Relaxed crystal structures

Na2Ir(OH)6 (P-1), relaxed in r2SCAN+rVV10:
{"group": "P-1", "cell": {"a": 5.642, "b": 5.707, "c": 5.727, "alpha": 60.53, "beta": 61.23, "gamma": 61}, "sites": [["Na", "2i", 0.3362, 0.3308, 0.335], ["Ir", "1a", 0, 0, 0], ["O", "2i", 0.0915, 0.3632, 0.7872], ["O", "2i", 0.2075, 0.9187, 0.626], ["O", "2i", 0.3735, 0.7912, 0.0751], ["H", "2i", 0.1077, 0.8245, 0.6208], ["H", "2i", 0.1738, 0.3812, 0.8893], ["H", "2i", 0.3752, 0.8601, 0.1986]]}

NaGeIrO5 (C2/c), relaxed in r2SCAN+rVV10:
{"group": "C2/c", "cell": {"a": 6.619, "b": 8.841, "c": 7.116, "beta": 114.86}, "sites": [["Na", "4e", 0, 0.1657, 0.25], ["Ir", "4b", 0.5, 0, 0.5], ["Ge", "4e", 0, 0.1899, 0.75], ["O", "4e", 0.5, 0.0683, 0.75], ["O", "8f", 0.1913, 0.0648, 0.929], ["O", "8f", 0.3838, 0.203, 0.3867]]}

Na4IrO4 (I4/m), relaxed in r2SCAN+rVV10:
{"group": "I4/m", "cell": {"a": 7.054, "c": 4.685}, "sites": [["Na", "8h", 0.1969, 0.4106, 0], ["Ir", "2a", 0, 0, 0], ["O", "8h", 0.2573, 0.0856, 0]]}

NaRuIrO6 (P312), relaxed in r2SCAN+rVV10:
{"group": "P312", "cell": {"a": 5.196, "c": 4.76}, "sites": [["Na", "1a", 0, 0, 0], ["Ru", "1d", "1/3", "2/3", 0.5], ["Ir", "1f", "2/3", "1/3", 0.5], ["O", "6l", 0.3781, 0.0011, 0.2847]]}

Na2IrO4 (C2/c), relaxed in r2SCAN+rVV10:
{"group": "C2/c", "cell": {"a": 6.505, "b": 11.778, "c": 5.292, "beta": 117.88}, "sites": [["Na", "4e", 0, 0.3502, 0.75], ["Na", "4e", 0, 0.2148, 0.25], ["Ir", "4e", 0, 0.0707, 0.75], ["O", "8f", 0.1716, 0.0529, 0.1634], ["O", "8f", 0.207, 0.1777, 0.7476]]}

Na2IrO3 (C2/m), relaxed in r2SCAN+rVV10:
{"group": "C2/m", "cell": {"a": 5.453, "b": 9.425, "c": 5.509, "beta": 109.62}, "sites": [["Ir", "4g", 0.5, 0.1671, 0], ["Na", "2a", 0, 0, 0], ["Na", "2d", 0.5, 0, 0.5], ["Na", "4h", 0.5, 0.3409, 0.5], ["O", "8j", 0.7456, 0.1843, 0.7932], ["O", "4i", 0.7038, 0, 0.2081]]}

KNaIrO4 (C2/c), relaxed in r2SCAN+rVV10:
{"group": "C2/c", "cell": {"a": 6.769, "b": 12.239, "c": 5.239, "beta": 110.33}, "sites": [["K", "4e", 0, 0.3602, 0.75], ["Na", "4e", 0, 0.2131, 0.25], ["Ir", "4e", 0, 0.0703, 0.75], ["O", "8f", 0.1507, 0.0512, 0.1373], ["O", "8f", 0.1936, 0.1722, 0.7171]]}

KNaIrO4 (C2/c), relaxed in r2SCAN+rVV10:
{"group": "C2/c", "cell": {"a": 6.864, "b": 12.229, "c": 5.204, "beta": 111.01}, "sites": [["K", "4e", 0, 0.3612, 0.75], ["Na", "4e", 0, 0.2139, 0.25], ["Ir", "4e", 0, 0.0692, 0.75], ["O", "8f", 0.1536, 0.0534, 0.1472], ["O", "8f", 0.1908, 0.1712, 0.7173]]}

Na2IrO4 (P21/c), relaxed in r2SCAN+rVV10:
{"group": "P2_1/c", "cell": {"a": 6.65, "b": 5.229, "c": 5.199, "beta": 112.24}, "sites": [["Na", "4e", 0.328, 0.0078, 0.6787], ["Ir", "2a", 0, 0, 0], ["O", "4e", 0.3041, 0.041, 0.1379], ["O", "4e", 0.9649, 0.3248, 0.1579]]}

NaGaIrO5 (C2/c), relaxed in r2SCAN+rVV10:
{"group": "C2/c", "cell": {"a": 6.508, "b": 9.014, "c": 7.118, "beta": 113.54}, "sites": [["Na", "4e", 0, 0.1603, 0.25], ["Ir", "4b", 0.5, 0, 0.5], ["Ga", "4e", 0, 0.1905, 0.75], ["O", "4e", 0.5, 0.0768, 0.75], ["O", "8f", 0.1997, 0.0659, 0.938], ["O", "8f", 0.3805, 0.1889, 0.3861]]}

Na2IrO4 (Pbam), relaxed in r2SCAN+rVV10:
{"group": "Pbam", "cell": {"a": 5.585, "b": 9.53, "c": 3.116}, "sites": [["Ir", "2a", 0, 0, 0], ["Na", "4h", 0.0627, 0.3221, 0.5], ["O", "4h", 0.2076, 0.049, 0.5], ["O", "4g", 0.374, 0.3229, 0]]}

RbNaIrO4 (C2/c), relaxed in r2SCAN+rVV10:
{"group": "C2/c", "cell": {"a": 6.528, "b": 12.504, "c": 5.26, "beta": 95.24}, "sites": [["Rb", "4e", 0, 0.3687, 0.75], ["Na", "4e", 0, 0.2114, 0.25], ["Ir", "4e", 0, 0.0685, 0.75], ["O", "8f", 0.1466, 0.0505, 0.0852], ["O", "8f", 0.1925, 0.1682, 0.664]]}
